Relaxed structures from a DFT study of interstitial H in amorphous Ga-Zn oxide (Ga:Zn = 1:2)

They can include metastable forms and reference structures, such as a clean host or a free molecule. Learned potentials proposed many of the starting structures, and made any amorphous part.

A periodic cell (Ga24HO84Zn48, charge -1), relaxed in r2SCAN:
157
Lattice="12.448 0 0 0 12.448 0 0 0 12.448" pbc="T T T"
Zn 6.075 10.515 0.009
O 6.486 0.001 0.075
Zn 8.915 2.689 0.164
O 11.42 12.08 0.171
Ga 8.351 12.218 0.181
Zn 6.423 4.348 0.296
Ga 11.721 4.259 0.37
Ga 8.985 5.757 0.397
O 10.801 5.843 0.382
Zn 9.285 8.977 0.376
Zn 4.702 7.267 0.525
O 10.781 2.735 0.629
O 3.056 12.344 0.732
Zn 12.047 1.326 0.943
Ga 2.469 1.619 0.907
O 7.076 2.643 0.933
Zn 11.949 7.299 0.862
O 2.883 7.656 0.882
O 4.041 2.548 1.14
O 5.675 9.015 1.116
Zn 5.59 1.305 1.244
O 5.998 6.004 1.266
O 0.668 4.591 1.451
Zn 7.112 7.656 1.488
Zn 2.174 10.77 1.539
O 9.002 12.021 1.847
O 8.6 8.614 2.118
O 0.309 10.707 2.123
O 8.65 5.279 2.179
Zn 10.852 11.516 2.176
O 1.171 1.792 2.251
O 0.176 7.785 2.593
Zn 2.406 7.396 2.758
Ga 4.939 9.536 2.764
Zn 7.415 2.531 2.865
O 3.439 10.551 2.915
O 6.392 0.858 3.013
Ga 1.027 3.765 3.015
Zn 6.841 5.379 2.973
Zn 4.229 3.222 3.055
O 9.248 2.57 3.225
Zn 7.627 11.794 3.156
O 2.737 4.403 3.341
O 4.327 7.86 3.349
O 11.436 0.594 3.362
Ga 12.382 9.461 3.403
Zn 9.767 4.407 3.525
O 6.352 10.428 3.469
O 10.6 10.009 3.638
O 6.051 3.752 3.687
Ga 9.208 8.633 3.779
Ga 0.703 0.949 3.89
O 11.746 4.581 3.983
Zn 11.999 6.5 4.036
Zn 3.446 12.043 4.099
O 3.848 1.655 4.242
O 7.062 6.883 4.174
Ga 10.028 1.349 4.283
O 1.622 6.803 4.492
O 10.193 7.251 4.56
O 1.01 2.638 4.652
Zn 5.658 1.043 4.79
Ga 5.401 7.374 4.798
O 1.622 12.175 4.802
O 8.937 12.387 4.819
Zn 2.856 5.406 4.95
O 0.618 9.432 5.106
O 8.333 9.42 5.184
O 8.562 4.453 5.344
Zn 8.472 6.382 5.433
Zn 6.477 10.338 5.389
Zn 9.828 10.758 5.356
O 4.847 11.818 5.51
Zn 12.054 3.592 5.644
Zn 6.745 3.708 5.551
O 4.64 5.897 5.555
Zn 2.733 2.423 5.653
O 10.644 2.223 5.79
O 5.469 8.775 5.923
Ga 1.148 7.897 5.958
O 6.883 1.748 6.119
Zn 0.977 11.068 6.306
Zn 10.64 7.972 6.503
Zn 8.257 0.451 6.623
O 2.843 4.236 6.61
O 12.196 6.86 6.567
Zn 9.45 3.477 6.809
Zn 4.016 9.28 6.993
O 10.204 9.822 7.019
O 7.398 11.126 7.049
Ga 3.841 12.28 6.976
O 8.832 7.289 7.096
O 2.571 7.913 7.086
O 2.874 1.351 7.241
Ga 4.476 5.06 7.183
O 2.796 10.801 7.223
O 11.796 12.293 7.158
O 5.846 3.912 7.299
Zn 8.227 9.182 7.308
O 12.404 3.158 7.488
Ga 11.367 1.557 7.727
O 9.402 1.548 7.897
Zn 6.015 2.079 7.896
O 0.387 9.882 7.928
O 10.108 4.799 8.001
Zn 1.667 3.825 8.078
Zn 11.811 5.776 8.223
Ga 11.281 10.797 8.165
O 5.126 0.323 8.285
O 5.161 9.774 8.517
Ga 6.192 11.246 8.453
O 4.093 6.087 8.642
Ga 9.176 6.272 8.628
Ga 2.524 7.056 8.679
O 1.22 5.752 9
Zn 1.85 10.345 9.034
Zn 2.966 1.161 9.184
O 10.719 7.057 9.334
O 7.99 8.992 9.332
O 7.597 5.916 9.434
Zn 8.572 1.188 9.565
O 6.958 2.265 9.627
O 10.222 11.237 9.647
O 11.758 1.472 9.659
O 2.166 2.888 9.684
O 7.346 11.914 9.757
O 2.23 11.959 9.948
O 2.66 8.414 9.984
Zn 7.227 4.151 10.077
Ga 8.57 10.514 10.094
Zn 4.611 9.067 10.176
H 12.362 9.661 10.381
Ga 0.569 2.482 10.524
Zn 4.617 5.81 10.495
Zn 7.271 7.514 10.497
Zn 11.576 8.237 10.502
Zn 6.023 0.883 10.727
Zn 10.914 0.232 10.866
O 4.128 1.265 10.917
Ga 1.287 5.457 10.917
O 5.486 4.194 11.054
O 12.417 4.183 11.055
O 5.352 7.516 11.069
O 4.653 10.695 11.212
Zn 3.77 3.237 11.26
O 2.981 5.08 11.369
Ga 3.32 11.925 11.404
O 9.095 0.991 11.454
O 0.659 7.102 11.571
O 8.346 4.386 11.79
Ga 2.061 8.314 11.816
O 8.271 10.442 11.941
O 1.122 1.739 12.095
O 8.246 7.351 12.218
O 1.781 10.068 12.193
Zn 12.317 10.395 12.33
O 11.112 8.848 12.424

A periodic cell (Ga24HO84Zn48, charge -1), relaxed in HSE06:
157
Lattice="12.448 0 0 0 12.448 0 0 0 12.448" pbc="T T T"
O 6.487 0.004 0.062
Zn 8.918 2.691 0.154
O 11.432 12.085 0.18
Ga 8.345 12.213 0.172
Zn 6.426 4.352 0.294
Ga 11.723 4.262 0.372
Ga 8.986 5.755 0.408
O 10.799 5.838 0.403
Zn 9.28 8.974 0.367
Zn 4.712 7.279 0.525
O 10.784 2.742 0.623
O 3.041 12.346 0.713
Zn 12.055 1.338 0.933
Ga 2.466 1.616 0.913
O 7.08 2.646 0.931
Zn 11.943 7.304 0.861
O 2.887 7.641 0.874
O 4.036 2.535 1.147
O 5.683 9.024 1.122
Zn 5.601 1.308 1.24
O 6.004 6.009 1.268
O 0.667 4.567 1.454
Zn 7.117 7.663 1.481
Zn 2.182 10.771 1.532
O 8.995 12.003 1.831
O 8.622 8.588 2.115
O 0.316 10.703 2.13
O 8.646 5.273 2.182
Zn 10.852 11.526 2.184
O 1.169 1.777 2.252
O 0.171 7.786 2.596
Zn 2.414 7.394 2.755
Ga 4.948 9.543 2.769
Zn 7.414 2.535 2.859
O 3.46 10.568 2.897
O 6.393 0.862 3.012
Ga 1.022 3.759 3.02
Zn 6.835 5.383 2.975
Zn 4.222 3.215 3.06
O 9.246 2.563 3.231
Zn 7.627 11.805 3.151
O 11.433 0.587 3.381
O 2.727 4.392 3.351
O 4.328 7.874 3.35
Ga 12.383 9.458 3.403
Zn 9.763 4.398 3.532
O 6.361 10.428 3.47
O 10.605 10.005 3.636
O 6.051 3.751 3.686
Ga 9.221 8.632 3.773
Ga 0.701 0.941 3.886
O 11.753 4.578 3.982
Zn 12.002 6.496 4.041
Zn 3.445 12.033 4.114
O 7.042 6.874 4.187
Ga 10.027 1.351 4.288
O 3.848 1.654 4.25
O 1.624 6.809 4.494
O 1.007 2.624 4.645
O 10.194 7.25 4.556
Zn 5.654 1.04 4.789
Ga 5.387 7.375 4.8
O 1.622 12.177 4.803
O 8.939 12.39 4.82
Zn 2.843 5.4 4.953
O 0.625 9.431 5.098
O 8.342 9.403 5.177
Zn 9.818 10.752 5.346
O 8.56 4.46 5.352
Zn 8.465 6.391 5.431
Zn 6.484 10.319 5.388
Zn 6.745 3.709 5.55
O 4.846 11.82 5.519
Zn 12.054 3.564 5.636
O 4.617 5.91 5.561
Zn 2.726 2.409 5.657
O 10.628 2.227 5.791
O 5.452 8.777 5.915
Ga 1.153 7.903 5.955
O 6.88 1.75 6.118
Zn 0.989 11.067 6.308
Zn 10.633 7.978 6.488
Zn 8.257 0.458 6.617
O 2.834 4.231 6.611
O 12.198 6.878 6.563
Zn 9.454 3.487 6.813
Zn 4.015 9.278 7.007
O 10.205 9.831 7.014
O 7.408 11.121 7.044
Ga 3.855 12.275 6.99
O 8.838 7.288 7.097
O 2.558 7.922 7.098
O 2.896 1.347 7.248
Ga 4.463 5.057 7.175
O 2.803 10.807 7.24
O 11.79 12.306 7.17
O 5.828 3.912 7.286
Zn 8.241 9.181 7.316
O 12.4 3.142 7.486
Ga 11.362 1.559 7.746
O 9.405 1.549 7.903
Zn 6.017 2.084 7.891
O 0.381 9.902 7.919
O 10.118 4.806 8.002
Zn 1.653 3.829 8.078
Zn 11.808 5.809 8.221
Ga 11.277 10.807 8.156
O 5.145 0.313 8.285
Ga 6.206 11.239 8.443
O 5.175 9.773 8.519
O 4.081 6.08 8.633
Ga 9.183 6.272 8.624
Ga 2.522 7.053 8.68
O 1.216 5.757 9.001
Zn 1.829 10.351 9.045
Zn 2.933 1.162 9.186
O 10.712 7.068 9.332
O 7.993 9.001 9.336
O 7.611 5.915 9.43
Zn 8.569 1.191 9.567
O 6.961 2.27 9.621
O 11.755 1.477 9.675
O 2.148 2.891 9.684
O 10.232 11.224 9.652
O 7.355 11.91 9.746
O 2.664 8.396 9.993
O 2.221 11.961 9.96
Zn 7.228 4.157 10.088
Ga 8.576 10.518 10.092
Zn 4.604 9.07 10.173
H 12.393 9.653 10.356
Ga 0.56 2.491 10.533
Zn 4.614 5.816 10.485
Zn 7.276 7.509 10.493
Zn 11.582 8.233 10.509
Zn 6.02 0.879 10.705
Zn 10.916 0.219 10.872
O 4.128 1.27 10.904
Ga 1.284 5.458 10.913
O 5.485 4.203 11.054
O 12.416 4.19 11.06
O 5.355 7.519 11.065
Zn 3.769 3.245 11.249
O 4.644 10.696 11.211
O 2.976 5.084 11.353
Ga 3.331 11.942 11.395
O 9.097 0.984 11.455
O 0.661 7.093 11.577
O 8.348 4.392 11.796
Ga 2.059 8.302 11.818
O 8.271 10.443 11.932
O 1.13 1.765 12.1
O 8.25 7.343 12.218
O 1.772 10.045 12.204
O 11.11 8.851 12.417
Zn 12.32 10.392 12.365
Zn 6.07 10.517 12.446

A periodic cell (Ga24HO84Zn48, charge -1), relaxed in r2SCAN:
157
Lattice="12.448 0 0 0 12.448 0 0 0 12.448" pbc="T T T"
O 6.467 0.002 0.095
O 11.442 12.108 0.125
Zn 8.908 2.717 0.183
Ga 8.331 12.231 0.212
Zn 6.419 4.359 0.297
Zn 9.319 9.005 0.334
Ga 11.724 4.315 0.374
Ga 8.989 5.78 0.404
O 10.81 5.91 0.38
Zn 4.75 7.302 0.507
O 10.784 2.784 0.626
O 3.027 12.335 0.679
Zn 11.93 7.429 0.774
O 2.909 7.665 0.826
Zn 12.045 1.361 0.932
Ga 2.48 1.615 0.874
O 7.067 2.656 0.952
O 4.054 2.529 1.133
O 5.722 9.021 1.133
Zn 5.594 1.296 1.269
O 6.032 6.031 1.258
O 0.671 4.624 1.46
Zn 7.167 7.685 1.542
Zn 2.12 10.773 1.475
O 9.034 11.991 1.852
O 8.711 8.614 2.109
Zn 10.913 11.51 2.115
O 1.196 1.799 2.229
O 8.663 5.275 2.179
O 0.355 10.821 2.237
O 0.151 7.84 2.531
Zn 2.42 7.398 2.69
Ga 4.948 9.556 2.762
O 3.446 10.573 2.836
Zn 7.405 2.508 2.883
O 6.415 0.817 3.033
Zn 4.244 3.182 3.047
Ga 1.042 3.746 2.991
Zn 6.843 5.364 2.959
O 9.235 2.544 3.24
Zn 7.674 11.763 3.187
O 11.441 0.635 3.292
O 2.758 4.364 3.311
O 4.315 7.877 3.326
Ga 12.42 9.499 3.411
Zn 9.768 4.38 3.516
O 6.383 10.398 3.503
O 6.051 3.746 3.681
O 10.646 10.043 3.694
Ga 0.706 0.936 3.847
Ga 9.279 8.678 3.792
Zn 11.974 6.489 3.903
O 11.735 4.571 3.964
O 7.058 6.903 4.13
Zn 3.421 12.013 4.073
O 3.855 1.618 4.231
Ga 10.043 1.318 4.27
O 1.62 6.759 4.392
O 1.008 2.628 4.628
O 10.22 7.252 4.554
Zn 5.644 0.963 4.805
Ga 5.393 7.376 4.767
O 1.61 12.189 4.817
O 8.993 12.341 4.847
Zn 2.873 5.381 4.9
O 0.669 9.407 5.106
O 8.411 9.427 5.233
O 8.561 4.445 5.326
Zn 8.479 6.385 5.379
Zn 6.525 10.283 5.418
Zn 6.752 3.677 5.536
O 4.638 5.898 5.525
Zn 9.925 10.741 5.463
O 4.773 11.765 5.529
Zn 2.729 2.401 5.623
Zn 12.053 3.579 5.62
O 10.683 2.169 5.785
Ga 1.17 7.817 5.867
O 5.434 8.769 5.902
O 6.877 1.715 6.105
Zn 0.928 11.095 6.281
Zn 10.659 7.914 6.532
Zn 8.267 0.434 6.617
O 2.856 4.224 6.574
O 12.232 6.826 6.557
Zn 9.43 3.418 6.775
Zn 3.979 9.294 6.967
Ga 3.752 12.259 6.976
Ga 4.485 5.052 7.15
O 8.818 7.272 7.064
O 2.54 7.914 7.058
O 10.328 9.783 7.137
O 7.404 11.118 7.066
O 2.792 1.34 7.225
O 5.849 3.899 7.274
O 2.699 10.776 7.28
O 11.864 12.241 7.312
Zn 8.301 9.185 7.356
O 12.397 3.179 7.48
H 0.428 9.983 7.591
Ga 11.371 1.547 7.74
O 9.397 1.556 7.876
Zn 6.01 2.07 7.885
Zn 1.688 3.798 8.041
O 10.085 4.746 7.963
O 5.071 0.338 8.238
Zn 11.818 5.663 8.156
Ga 11.359 10.752 8.381
Ga 6.142 11.271 8.42
O 5.134 9.786 8.479
O 4.105 6.08 8.611
Ga 9.164 6.224 8.572
Ga 2.529 7.032 8.639
O 1.226 5.733 8.964
Zn 1.702 10.325 9.049
Zn 2.948 1.169 9.17
O 10.735 7.027 9.189
O 7.609 5.911 9.434
O 8.012 9.003 9.35
Zn 8.557 1.136 9.537
O 6.964 2.266 9.609
O 10.024 11.455 9.585
O 11.728 1.539 9.671
O 2.165 2.904 9.675
O 7.231 11.927 9.776
O 2.65 8.405 9.934
O 12.307 9.963 9.863
O 2.225 11.966 9.915
Zn 7.237 4.143 10.079
Zn 4.601 9.065 10.134
Ga 8.498 10.564 10.103
Zn 11.517 8.176 10.415
Ga 0.562 2.524 10.521
Zn 4.627 5.821 10.475
Zn 7.293 7.512 10.499
Zn 6.026 0.911 10.747
Zn 10.836 0.33 10.871
O 4.129 1.277 10.894
Ga 1.286 5.483 10.879
O 5.487 4.202 11.049
O 5.364 7.529 11.04
O 12.409 4.225 11.053
Zn 3.763 3.253 11.225
O 4.624 10.657 11.221
O 2.978 5.105 11.34
Ga 3.326 11.929 11.359
O 9.029 1.029 11.48
O 0.643 7.143 11.497
O 8.342 4.409 11.8
Ga 2.072 8.319 11.773
Zn 12.308 10.534 11.857
O 8.241 10.461 11.952
O 1.119 1.786 12.087
O 1.716 10.055 12.142
O 8.262 7.378 12.223
O 11.127 8.938 12.214
Zn 6.069 10.512 12.441

A periodic cell (Ga24HO84Zn48, charge -1), relaxed in HSE06:
157
Lattice="12.448 0 0 0 12.448 0 0 0 12.448" pbc="T T T"
O 6.467 0.005 0.086
O 11.46 12.11 0.125
Zn 8.911 2.719 0.171
Ga 8.323 12.228 0.204
Zn 6.417 4.359 0.291
Zn 9.305 9.002 0.33
Ga 11.724 4.314 0.372
Ga 8.989 5.777 0.413
O 10.807 5.902 0.395
Zn 4.756 7.31 0.505
O 10.789 2.784 0.61
O 3.01 12.337 0.659
Zn 11.924 7.425 0.783
O 2.911 7.645 0.824
Zn 12.06 1.37 0.912
Ga 2.483 1.614 0.879
O 7.071 2.659 0.949
O 5.722 9.028 1.136
O 4.054 2.514 1.151
Zn 5.607 1.299 1.27
O 6.034 6.032 1.259
O 0.665 4.605 1.461
Zn 7.164 7.691 1.528
Zn 2.123 10.776 1.471
O 9.03 11.975 1.834
O 8.718 8.591 2.109
Zn 10.918 11.517 2.115
O 1.193 1.789 2.224
O 8.661 5.272 2.182
O 0.361 10.817 2.247
O 0.151 7.841 2.54
Zn 2.429 7.398 2.695
Ga 4.956 9.563 2.766
O 3.468 10.591 2.818
Zn 7.407 2.515 2.875
O 6.423 0.823 3.033
Ga 1.038 3.742 2.992
Zn 6.841 5.372 2.961
Zn 4.238 3.184 3.055
O 9.237 2.541 3.244
Zn 7.677 11.771 3.179
O 11.438 0.626 3.307
O 2.746 4.362 3.319
O 4.317 7.892 3.331
Ga 12.419 9.497 3.412
Zn 9.766 4.375 3.525
O 6.393 10.398 3.502
O 6.054 3.747 3.681
O 10.646 10.032 3.688
Ga 0.704 0.928 3.834
Ga 9.286 8.669 3.784
Zn 11.983 6.488 3.919
O 11.742 4.571 3.967
Zn 3.425 12.009 4.083
O 3.86 1.623 4.24
O 7.041 6.89 4.152
Ga 10.041 1.317 4.27
O 1.621 6.777 4.407
O 1.006 2.615 4.612
O 10.218 7.248 4.551
Zn 5.646 0.968 4.802
Ga 5.38 7.376 4.772
O 1.613 12.197 4.81
O 8.996 12.342 4.846
Zn 2.854 5.379 4.906
O 0.663 9.416 5.107
O 8.422 9.407 5.229
O 8.565 4.448 5.339
Zn 8.473 6.388 5.388
Zn 6.537 10.26 5.414
Zn 9.916 10.732 5.448
Zn 6.756 3.679 5.535
O 4.612 5.91 5.53
O 4.778 11.772 5.529
Zn 2.719 2.389 5.623
Zn 12.054 3.544 5.611
O 10.669 2.163 5.784
Ga 1.173 7.839 5.876
O 5.424 8.77 5.897
O 6.882 1.718 6.105
Zn 0.94 11.107 6.283
Zn 10.65 7.927 6.509
Zn 8.27 0.439 6.61
O 2.844 4.22 6.574
O 12.233 6.855 6.559
Zn 9.447 3.423 6.784
Zn 3.981 9.295 6.978
Ga 3.768 12.26 6.977
Ga 4.47 5.048 7.14
O 8.828 7.272 7.071
O 2.532 7.925 7.074
O 10.332 9.795 7.133
O 7.413 11.112 7.061
O 2.809 1.335 7.226
O 5.83 3.899 7.259
O 2.709 10.788 7.279
O 11.878 12.238 7.335
Zn 8.316 9.185 7.368
O 12.4 3.144 7.471
H 0.436 9.968 7.606
Ga 11.375 1.537 7.759
O 9.409 1.549 7.881
Zn 6.014 2.075 7.879
Zn 1.671 3.803 8.039
O 10.103 4.757 7.963
O 5.085 0.331 8.231
Zn 11.816 5.715 8.163
Ga 11.35 10.754 8.387
Ga 6.15 11.267 8.406
O 5.143 9.787 8.482
O 4.093 6.07 8.6
Ga 9.173 6.223 8.572
Ga 2.529 7.031 8.642
O 1.222 5.739 8.964
Zn 1.682 10.341 9.042
Zn 2.92 1.166 9.166
O 10.723 7.032 9.213
O 7.621 5.908 9.428
O 8.013 9.011 9.356
Zn 8.554 1.135 9.537
O 6.969 2.269 9.601
O 10.019 11.452 9.591
O 11.731 1.541 9.686
O 2.154 2.905 9.671
O 7.231 11.925 9.765
O 2.655 8.383 9.948
O 12.291 9.966 9.865
O 2.221 11.964 9.922
Zn 7.237 4.147 10.088
Zn 4.591 9.069 10.132
Ga 8.493 10.57 10.102
Zn 11.522 8.181 10.428
Ga 0.558 2.534 10.526
Zn 4.624 5.828 10.463
Zn 7.297 7.505 10.494
Zn 6.024 0.91 10.729
Zn 10.834 0.325 10.876
O 4.128 1.279 10.881
Ga 1.281 5.487 10.874
O 5.483 4.208 11.044
O 5.366 7.531 11.035
O 12.411 4.23 11.054
Zn 3.755 3.262 11.19
O 4.616 10.66 11.22
O 2.972 5.111 11.32
Ga 3.336 11.945 11.349
O 9.027 1.022 11.481
O 0.642 7.138 11.502
O 8.341 4.415 11.805
Ga 2.073 8.304 11.78
O 8.234 10.462 11.945
Zn 12.308 10.518 11.87
O 1.137 1.814 12.087
O 8.263 7.368 12.223
O 11.12 8.932 12.228
O 1.706 10.027 12.156
Zn 6.061 10.516 12.433

A periodic cell (Ga24HO84Zn48, charge -1), relaxed in r2SCAN:
157
Lattice="12.448 0 0 0 12.448 0 0 0 12.448" pbc="T T T"
Zn 6.083 10.516 0.027
O 6.469 0.022 0.113
Zn 12.255 10.406 0.08
Zn 8.919 2.686 0.194
Ga 11.742 4.307 0.332
Zn 6.496 4.389 0.317
O 10.814 5.894 0.333
Zn 9.368 8.941 0.286
O 11.392 12.116 0.272
Ga 8.331 12.208 0.256
Ga 9.003 5.766 0.386
Zn 4.772 7.294 0.511
O 10.772 2.812 0.697
O 3.01 12.379 0.657
Zn 11.965 7.354 0.796
Zn 12.044 1.399 0.896
Ga 2.419 1.647 0.874
O 2.931 7.678 0.852
O 7.08 2.661 0.986
O 4.024 2.554 1.101
O 5.732 9.012 1.145
Zn 5.601 1.319 1.306
O 6.043 6.034 1.277
O 0.716 4.637 1.377
Zn 2.197 10.766 1.441
Zn 7.189 7.686 1.601
O 9 12.038 1.911
O 8.741 8.67 2.076
O 0.325 10.694 2.116
O 1.133 1.846 2.212
O 8.66 5.269 2.154
Zn 10.856 11.601 2.294
O 0.054 7.794 2.596
Zn 2.483 7.295 2.688
Ga 4.948 9.558 2.758
O 3.475 10.618 2.818
Zn 7.431 2.511 2.921
Zn 4.22 3.26 3.031
Ga 0.986 3.896 3.008
Zn 6.854 5.348 2.976
O 6.401 0.84 3.064
Zn 7.658 11.79 3.245
O 9.254 2.55 3.326
O 2.751 4.474 3.268
Zn 9.845 4.39 3.409
O 4.311 7.909 3.358
Ga 12.401 9.463 3.416
O 11.455 0.609 3.503
O 6.355 10.427 3.509
O 6.039 3.744 3.687
O 10.655 10.072 3.732
Ga 9.259 8.711 3.775
Ga 0.723 1.083 3.883
O 11.758 4.582 3.914
O 7.019 6.975 4.037
Zn 3.458 12.067 4.046
Zn 11.917 6.508 4.102
O 3.874 1.664 4.194
Ga 10.053 1.372 4.414
O 1.717 6.801 4.397
O 10.111 7.26 4.542
O 1.052 2.751 4.646
O 1.651 12.272 4.738
Zn 5.627 0.988 4.837
Ga 5.377 7.378 4.782
O 8.993 12.353 4.877
Zn 2.881 5.361 4.954
O 0.704 9.496 5.111
O 8.487 4.52 5.214
O 8.364 9.442 5.207
Zn 8.409 6.453 5.316
Zn 6.466 10.283 5.415
O 4.683 5.873 5.544
Zn 9.884 10.728 5.495
Zn 2.812 2.442 5.62
Zn 6.727 3.691 5.559
O 4.745 11.762 5.553
Ga 1.227 7.882 5.822
O 10.693 2.242 5.938
Zn 12.232 3.687 5.864
O 5.447 8.738 5.967
O 6.881 1.709 6.126
Zn 0.965 11.179 6.161
O 12.188 6.928 6.295
Zn 8.189 0.345 6.631
Zn 9.543 3.669 6.558
O 2.902 4.198 6.601
Zn 10.578 7.868 6.615
Zn 3.958 9.277 6.981
Ga 3.757 12.179 7.048
O 8.727 7.212 7.069
O 2.521 7.944 7.085
O 10.217 9.718 7.141
O 7.333 11.039 7.081
O 2.843 1.291 7.191
Ga 4.495 5.053 7.193
H 1.23 1.504 7.31
O 5.866 3.896 7.315
Zn 8.183 9.117 7.342
O 2.578 10.75 7.276
O 11.943 11.865 7.317
O 0.425 2.083 7.357
Ga 11.314 1.162 7.769
Zn 11.876 5.534 7.801
O 9.471 0.977 7.948
Zn 6.028 2.064 7.906
Zn 1.389 3.956 7.879
O 10.015 4.606 8.077
O 5.088 0.332 8.269
Ga 11.253 10.531 8.426
O 4.996 9.873 8.52
Ga 6.145 11.254 8.477
O 4.144 6.145 8.613
Ga 9.196 6.178 8.576
Ga 2.55 7.085 8.684
O 10.824 7.018 8.936
O 1.232 5.865 9.018
Zn 2.997 1.347 9.173
O 0.107 9.523 9.207
Zn 1.846 10.345 9.171
O 7.906 8.992 9.356
O 2.013 2.992 9.494
O 7.652 5.905 9.469
Zn 8.598 1.108 9.594
O 7.029 2.248 9.612
O 11.649 1.417 9.706
O 10.184 11.123 9.837
O 7.274 11.887 9.807
O 2.316 12.055 9.876
O 2.717 8.434 9.998
Zn 7.291 4.131 10.075
Zn 4.64 9.078 10.195
Ga 8.488 10.49 10.163
Zn 11.721 8.036 10.28
Ga 0.523 2.481 10.432
Zn 4.629 5.795 10.463
Zn 7.279 7.48 10.518
Zn 6.078 0.934 10.773
Ga 1.321 5.402 10.847
O 4.173 1.367 10.882
Zn 10.87 0.193 10.952
O 12.395 4.184 11.017
O 5.56 4.226 11.074
O 5.364 7.513 11.056
O 4.633 10.698 11.262
Ga 3.392 12.036 11.336
O 3.012 5.049 11.372
O 9.06 0.979 11.516
Zn 3.887 3.284 11.483
O 0.682 7.079 11.526
O 8.381 4.374 11.798
Ga 2.073 8.294 11.795
O 1.105 1.777 12.029
O 8.225 10.43 12.012
O 11.17 8.852 12.097
O 1.659 10.032 12.129
O 8.259 7.358 12.233

A periodic cell (Ga24HO84Zn48, charge -1), relaxed in HSE06:
157
Lattice="12.448 0 0 0 12.448 0 0 0 12.448" pbc="T T T"
Zn 6.081 10.524 0.015
O 6.474 0.028 0.102
Zn 12.26 10.394 0.094
Zn 8.927 2.687 0.182
Ga 8.329 12.207 0.244
Ga 11.748 4.298 0.332
Zn 6.513 4.4 0.315
Zn 9.36 8.944 0.282
O 11.405 12.111 0.271
Ga 9.013 5.764 0.394
O 10.819 5.878 0.361
Zn 4.785 7.309 0.505
O 3.006 12.376 0.641
O 10.78 2.805 0.681
Zn 11.957 7.352 0.804
O 2.939 7.659 0.849
Zn 12.057 1.397 0.886
Ga 2.417 1.637 0.874
O 7.088 2.666 0.981
O 4.017 2.545 1.101
O 5.738 9.028 1.148
Zn 5.616 1.325 1.3
O 6.051 6.042 1.278
O 0.728 4.589 1.37
Zn 2.199 10.77 1.443
Zn 7.192 7.694 1.581
O 8.996 12.023 1.893
O 8.748 8.653 2.076
O 0.327 10.683 2.124
O 1.136 1.809 2.206
O 8.655 5.264 2.153
Zn 10.854 11.604 2.298
O 0.029 7.792 2.61
Zn 2.524 7.289 2.695
Ga 4.962 9.572 2.761
O 3.492 10.631 2.809
Zn 7.429 2.523 2.914
Zn 4.209 3.258 3.036
Ga 0.98 3.903 3.018
Zn 6.851 5.362 2.98
O 6.401 0.852 3.064
Zn 7.66 11.809 3.237
O 9.252 2.545 3.327
O 2.742 4.474 3.279
Zn 9.839 4.383 3.412
O 4.333 7.923 3.355
Ga 12.392 9.457 3.418
O 11.451 0.602 3.513
O 6.363 10.442 3.513
O 6.037 3.751 3.681
O 10.649 10.062 3.731
Ga 9.256 8.703 3.773
Ga 0.717 1.077 3.874
O 11.759 4.591 3.898
Zn 11.909 6.511 4.114
O 7.011 6.966 4.063
Zn 3.451 12.059 4.061
O 3.872 1.671 4.202
Ga 10.055 1.377 4.416
O 1.738 6.824 4.4
O 10.096 7.256 4.544
O 1.041 2.744 4.627
O 1.647 12.281 4.743
Zn 5.622 0.991 4.835
Ga 5.373 7.382 4.788
O 8.998 12.358 4.879
Zn 2.871 5.363 4.962
O 0.701 9.5 5.107
O 8.485 4.515 5.227
O 8.367 9.431 5.205
Zn 8.405 6.446 5.33
Zn 6.475 10.269 5.414
Zn 9.872 10.721 5.484
Zn 2.793 2.43 5.623
Zn 6.721 3.693 5.554
O 4.668 5.89 5.552
O 4.738 11.773 5.561
Ga 1.229 7.892 5.819
O 10.684 2.251 5.929
Zn 12.228 3.671 5.863
O 5.43 8.746 5.958
O 6.879 1.712 6.126
Zn 0.971 11.18 6.162
O 12.186 6.945 6.277
Zn 8.192 0.353 6.626
Zn 9.535 3.66 6.572
O 2.905 4.193 6.596
Zn 10.568 7.869 6.594
Zn 3.954 9.278 6.992
O 8.731 7.21 7.077
O 2.503 7.962 7.099
O 10.219 9.718 7.136
O 7.34 11.041 7.076
Ga 3.76 12.186 7.056
O 2.844 1.29 7.201
Ga 4.487 5.054 7.187
H 1.228 1.485 7.312
O 0.42 2.05 7.34
O 5.852 3.9 7.304
O 2.581 10.762 7.284
O 11.945 11.851 7.33
Zn 8.195 9.115 7.354
Ga 11.324 1.143 7.788
Zn 11.869 5.543 7.804
O 9.481 0.982 7.944
Zn 6.031 2.073 7.902
Zn 1.387 3.955 7.87
O 10.003 4.606 8.083
O 5.096 0.33 8.265
Ga 11.246 10.521 8.426
O 5.007 9.875 8.517
Ga 6.149 11.255 8.463
O 4.132 6.143 8.604
Ga 9.202 6.177 8.577
Ga 2.546 7.089 8.686
O 10.822 7.015 8.946
O 1.234 5.877 9.028
Zn 2.972 1.351 9.182
O 0.099 9.53 9.22
Zn 1.833 10.357 9.17
O 7.907 9.001 9.36
O 1.986 2.991 9.485
O 7.662 5.908 9.47
Zn 8.599 1.115 9.587
O 7.036 2.254 9.604
O 11.652 1.412 9.714
O 10.178 11.123 9.829
O 7.275 11.889 9.794
O 2.314 12.056 9.886
O 2.719 8.423 10.01
Zn 7.295 4.138 10.084
Zn 4.631 9.082 10.19
Ga 8.485 10.499 10.157
Zn 11.729 8.03 10.286
Ga 0.513 2.488 10.437
Zn 4.624 5.797 10.453
Zn 7.283 7.478 10.515
Zn 6.077 0.933 10.752
Ga 1.322 5.4 10.844
O 4.176 1.37 10.878
Zn 10.87 0.18 10.954
O 12.395 4.188 11.02
O 5.366 7.516 11.05
O 5.566 4.238 11.08
O 4.636 10.705 11.252
Ga 3.404 12.046 11.33
O 3.01 5.046 11.358
O 9.062 0.972 11.51
Zn 3.904 3.292 11.507
O 0.685 7.072 11.536
O 8.39 4.38 11.801
Ga 2.075 8.281 11.802
O 1.116 1.79 12.024
O 8.224 10.435 12.001
O 11.167 8.846 12.11
O 1.658 10.008 12.145
O 8.27 7.35 12.23
